Relaxed structures from a DFT study of Ni substituting for Ru at the Σ3 (111)[1-10] symmetric tilt grain boundary in CsCl-type RuAl

They can include metastable forms and reference structures, such as a clean host or a free molecule. Learned potentials proposed many of the starting structures, and made any amorphous part.

A bicrystal and its third vector (Al56NiRu55), relaxed in r2SCAN:
112
Lattice="8.4373 0 0 4.2186 7.3069 -0.0001 0 -0.0003 24.9276" pbc="T T T"
Al 4.217 1.218 0.001
Al 8.439 1.218 0.001
Al 6.328 4.874 0.001
Ru 2.109 0.001 1.16
Ru 6.328 0 1.161
Ru 4.217 3.656 1.161
Ru 8.439 3.656 1.161
Al 2.109 2.434 1.956
Al 6.328 2.437 1.961
Al 4.221 6.092 1.956
Al 8.435 6.092 1.956
Ru 4.22 1.22 2.609
Ru 8.436 1.22 2.609
Ru 6.328 4.871 2.609
Ru 10.546 4.873 2.601
Al 2.11 0.001 3.76
Al 6.328 0.003 3.752
Al 4.22 3.654 3.752
Al 8.436 3.653 3.752
Ru 2.109 2.436 4.484
Ru 6.328 2.437 4.49
Ru 4.219 6.09 4.484
Ru 8.437 6.09 4.484
Al 4.217 1.218 5.364
Al 8.439 1.218 5.364
Al 6.328 4.874 5.364
Al 10.547 4.872 5.356
Ru 6.328 0 6.237
Ru 4.218 3.655 6.237
Ru 8.439 3.655 6.237
Ru 2.109 0.001 6.257
Al 2.109 2.433 7.113
Al 6.328 2.436 7.122
Al 4.222 6.091 7.113
Al 8.434 6.091 7.113
Ru 4.214 1.216 7.996
Ru 8.442 1.215 7.996
Ru 6.328 4.877 7.996
Ru 10.547 4.872 7.982
Al 6.328 0.006 8.718
Al 4.224 3.651 8.718
Al 8.432 3.651 8.718
Al 2.11 0 8.786
Ru 2.11 2.439 9.849
Ru 4.215 6.087 9.849
Ru 8.441 6.088 9.849
Ru 6.329 2.436 9.887
Al 4.189 1.201 10.522
Al 8.467 1.2 10.522
Al 6.329 4.906 10.522
Al 10.546 4.871 10.516
Ni 2.11 0 11.259
Ru 6.328 0.014 11.306
Ru 4.232 3.646 11.307
Ru 8.425 3.645 11.307
Al 2.109 2.355 12.431
Al 4.289 6.129 12.431
Al 8.368 6.128 12.431
Al 6.328 2.435 12.487
Ru 2.11 0 13.612
Ru 4.213 3.655 13.61
Ru 8.441 3.655 13.61
Ru 10.546 7.301 13.609
Al 4.223 1.22 14.412
Al 8.432 1.22 14.412
Al 6.327 4.865 14.412
Al 10.546 4.871 14.4
Ru 2.109 2.438 15.054
Ru 6.328 2.435 15.079
Ru 4.215 6.087 15.054
Ru 8.439 6.087 15.054
Al 2.109 0 16.177
Al 6.328 0.001 16.203
Al 4.22 3.653 16.203
Al 8.436 3.653 16.203
Ru 4.217 1.217 16.939
Ru 8.438 1.217 16.938
Ru 6.328 4.873 16.939
Ru 10.546 4.871 16.931
Al 2.109 2.435 17.807
Al 6.328 2.436 17.812
Al 4.219 6.09 17.807
Al 8.436 6.09 17.808
Ru 2.109 0 18.682
Ru 4.217 3.654 18.688
Ru 8.438 3.654 18.688
Ru 10.547 7.306 18.688
Al 4.218 1.218 19.567
Al 8.438 1.218 19.567
Al 6.328 4.873 19.567
Al 10.546 4.872 19.565
Ru 2.109 2.437 20.441
Ru 6.328 2.436 20.441
Ru 4.217 6.089 20.441
Ru 8.438 6.089 20.442
Al 2.109 0 21.171
Al 6.328 0.001 21.176
Al 4.219 3.654 21.176
Al 8.437 3.654 21.176
Ru 4.218 1.218 22.319
Ru 8.437 1.219 22.318
Ru 6.328 4.872 22.318
Ru 10.547 4.872 22.32
Al 2.109 2.436 22.97
Al 6.328 2.436 22.969
Al 4.219 6.09 22.97
Al 8.437 6.09 22.97
Ru 2.109 0.001 23.766
Ru 6.328 0.001 23.769
Ru 4.219 3.654 23.769
Ru 8.437 3.654 23.769
Al 10.547 4.872 24.923

A bicrystal and its third vector (Al28NiRu27), relaxed in r2SCAN:
56
Lattice="4.2186 0 0 0 7.3069 -0.0087 -0.0001 -0.0297 24.8796" pbc="T T T"
Al 0 1.221 0.003
Al 2.11 4.877 -0.001
Ru 2.11 0.001 1.16
Ru 0 3.656 1.162
Al 2.11 2.434 1.959
Al 0.001 6.092 1.954
Ru 0.001 1.219 2.612
Ru 2.11 4.871 2.605
Al 2.11 0.001 3.758
Al 0.001 3.651 3.751
Ru 2.11 2.433 4.487
Ru 0 6.088 4.483
Al 0 1.216 5.363
Al 2.11 4.871 5.358
Ru 0 3.654 6.232
Ru 2.11 -0.002 6.252
Al 2.11 2.434 7.115
Al 0 6.091 7.108
Ru 0.001 1.212 7.992
Ru 2.11 4.878 7.986
Al 0 3.647 8.708
Al 2.11 0.007 8.771
Ru 0 6.088 9.828
Ru 2.11 2.437 9.852
Al 0 1.179 10.514
Al 2.11 4.893 10.518
Ni 2.11 -0.007 11.228
Ru 0 3.623 11.293
Al 2.11 2.317 12.426
Al 0 6.129 12.388
Ru 0 3.606 13.579
Ru 2.11 7.256 13.555
Al 0 1.165 14.373
Al 2.109 4.819 14.37
Ru 2.109 2.388 15.035
Ru 0 6.03 15.02
Al 2.109 7.255 16.118
Al 0 3.599 16.168
Ru 0 1.162 16.901
Ru 2.109 4.82 16.899
Al 2.109 2.382 17.767
Al 0 6.036 17.764
Ru 0 3.6 18.647
Ru 2.109 7.253 18.626
Al 0 1.163 19.526
Al 2.109 4.82 19.526
Ru 2.109 2.383 20.397
Ru 0 6.035 20.397
Al 0 3.6 21.135
Al 2.109 7.254 21.118
Ru 0 1.164 22.272
Ru 2.109 4.82 22.272
Al 2.109 2.383 22.925
Al 0 6.034 22.927
Ru 0 3.598 23.725
Ru 2.109 7.253 23.712

A bicrystal and its third vector (Al14NiRu13), relaxed in r2SCAN:
28
Lattice="4.2186 0 0.0006 2.1093 3.6535 0.0001 0.0033 -0.001 24.7786" pbc="T T T"
Al 4.217 1.221 0
Ru 2.108 0.004 1.163
Al 2.107 2.44 1.957
Ru 4.217 1.223 2.609
Al 2.107 0.006 3.757
Ru 2.107 2.442 4.483
Al 4.216 1.224 5.366
Ru 2.106 0.007 6.243
Al 2.106 2.442 7.107
Ru 4.216 1.225 7.996
Al 2.106 0.007 8.742
Ru 2.107 2.442 9.825
Al 4.217 1.223 10.517
Ni 2.109 0.005 11.168
Al 2.113 2.437 12.354
Ru 4.224 3.652 13.469
Al 4.225 1.217 14.291
Ru 2.116 2.434 14.966
Al 4.225 3.652 16.026
Ru 4.225 1.216 16.82
Al 2.116 2.434 17.666
Ru 4.225 3.652 18.537
Al 4.225 1.216 19.433
Ru 2.115 2.434 20.294
Al 4.225 3.652 21.03
Ru 4.224 1.217 22.166
Al 2.115 2.435 22.824
Ru 2.115 0 23.621
